Relaxed point defects in Zr2Ni7 (C2/m)

Each is one defect in a periodic cell, named by the atoms that it adds and removes. Nearby atoms may have rearranged, and its site needn't be the most stable one. Unless it was free, the lattice is the bulk crystal's, which may come from another functional.

One Zr vacancy (Ni56Zr15, net moment 3 μB), relaxed in r2SCAN:
71
Lattice="7.5777 0 -5.9928 -1.7183 8.1569 -5.9989 1.7183 8.1569 5.9989" pbc="T T T"
Zr 4.408 8.151 -10.635
Ni 5.556 6.12 -8.99
Ni 2.093 8.154 -8.993
Ni 6.709 8.163 -8.989
Ni 5.555 10.197 -8.991
Zr 6.676 4.068 -7.368
Zr 6.673 12.17 -7.36
Zr 4.516 8.208 -7.249
Ni 4.382 5.418 -6.952
Ni 4.348 10.908 -6.958
Ni 2.14 6.817 -6.942
Ni 6.733 6.768 -6.924
Ni 2.114 9.502 -6.94
Ni 6.119 2.744 -5.066
Ni 1.467 5.441 -5.067
Ni -0.865 6.797 -5.058
Ni 3.864 6.84 -5.059
Ni -0.868 9.514 -5.052
Ni 3.848 9.481 -5.052
Ni 6.109 10.703 -5.119
Ni 1.463 10.873 -5.065
Ni 6.124 13.57 -5.07
Ni 6.099 5.52 -5.043
Zr 3.828 4.084 -4.644
Zr 1.513 8.149 -4.645
Zr 3.847 12.217 -4.642
Ni 6.128 8.13 -4.445
Ni 2.629 2.03 -3.003
Ni 4.954 2.03 -3.009
Ni 1.461 4.076 -3.002
Ni 6.107 4.081 -3.005
Ni 0.3 6.125 -2.991
Ni 2.624 6.12 -3.006
Ni 4.949 6.126 -3.01
Ni 7.273 6.107 -3.008
Ni 8.426 8.148 -3.016
Ni 3.761 8.157 -3.017
Ni 0.294 10.195 -2.99
Ni 2.624 10.2 -3.005
Ni 4.955 10.181 -3.03
Ni 7.265 10.172 -3.041
Ni 1.459 12.236 -2.999
Ni 6.125 12.214 -3.028
Ni 2.635 14.277 -2.998
Ni 4.962 14.274 -3.005
Zr 6.079 8.147 -1.498
Zr 3.736 4.097 -1.368
Zr 1.381 8.206 -1.386
Zr 3.756 12.227 -1.376
Ni 1.462 2.709 -0.946
Ni 6.12 5.437 -0.939
Ni 1.477 5.461 -0.934
Ni 3.773 6.826 -0.943
Ni 8.434 6.777 -0.94
Ni 3.795 9.501 -0.948
Ni 8.418 9.501 -0.934
Ni 1.483 10.88 -0.939
Ni 6.118 10.864 -0.95
Ni 1.461 13.596 -0.945
Ni 3.18 5.44 0.94
Ni 5.5 6.8 0.927
Ni 0.744 6.863 0.933
Ni 0.792 9.455 0.931
Ni 5.503 9.502 0.923
Ni 3.168 10.866 0.939
Zr 3.197 8.152 1.347
Zr 0.896 4.108 1.352
Zr 0.892 12.211 1.354
Ni 2.014 6.114 2.991
Ni 2.01 10.191 3
Zr 3.147 8.15 4.625

One Ni vacancy (Ni55Zr16), relaxed in r2SCAN:
71
Lattice="7.5777 0 -5.9928 -1.7183 8.1569 -5.9989 1.7183 8.1569 5.9989" pbc="T T T"
Zr 4.502 8.21 -10.639
Ni 5.559 6.126 -8.996
Ni 2.079 8.16 -8.996
Ni 5.565 10.194 -9.011
Zr 6.681 4.079 -7.36
Zr 4.352 8.156 -7.366
Zr 6.683 12.249 -7.359
Ni 4.394 5.436 -6.932
Ni 2.061 6.805 -6.931
Ni 6.718 6.806 -6.939
Ni 2.044 9.509 -6.928
Ni 6.722 9.514 -6.949
Ni 4.401 10.88 -6.941
Ni 6.095 2.734 -5.057
Ni 6.118 5.439 -5.057
Ni -0.85 6.772 -5.05
Ni 3.768 6.812 -5.057
Ni 3.782 9.51 -5.06
Ni 6.109 10.878 -5.065
Ni 6.117 13.606 -5.055
Ni 1.469 5.43 -5.049
Ni 1.49 10.888 -5.045
Zr 3.82 4.081 -4.631
Zr 1.478 8.177 -4.624
Zr 6.148 8.155 -4.631
Zr 3.835 12.245 -4.638
Ni 2.625 2.036 -2.99
Ni 4.955 2.038 -2.993
Ni 1.454 4.069 -2.982
Ni 6.116 4.077 -3.002
Ni 0.305 6.119 -2.998
Ni 2.624 6.114 -2.996
Ni 4.95 6.119 -3.001
Ni 7.278 6.109 -2.994
Ni -0.846 8.164 -3.019
Ni 3.779 8.156 -2.999
Ni 8.43 8.154 -2.998
Ni 0.3 10.197 -3.004
Ni 2.624 10.194 -2.994
Ni 4.947 10.197 -3.003
Ni 7.269 10.203 -3.016
Ni 1.466 12.236 -2.998
Ni 6.11 12.241 -3
Ni 2.629 14.283 -2.999
Ni 4.957 14.285 -2.998
Zr 3.747 4.07 -1.364
Zr 1.436 8.152 -1.358
Zr 6.074 8.155 -1.355
Zr 3.751 12.238 -1.366
Ni 8.383 9.516 -0.951
Ni 1.471 2.686 -0.896
Ni 1.465 5.43 -0.935
Ni 6.112 5.433 -0.939
Ni 3.795 6.794 -0.937
Ni 8.448 6.826 -0.922
Ni 3.791 9.511 -0.936
Ni 1.465 10.882 -0.941
Ni 6.107 10.883 -0.944
Ni 1.47 13.596 -0.94
Ni 3.177 5.432 0.943
Ni 0.855 6.779 0.943
Ni 5.537 6.817 0.943
Ni 0.867 9.502 0.936
Ni 5.515 9.512 0.946
Ni 3.181 10.869 0.947
Zr 0.897 4.016 1.36
Zr 3.227 8.149 1.368
Zr 0.899 12.218 1.363
Ni 2.021 6.115 2.999
Ni 2.018 10.188 3.022
Zr 3.128 8.156 4.64
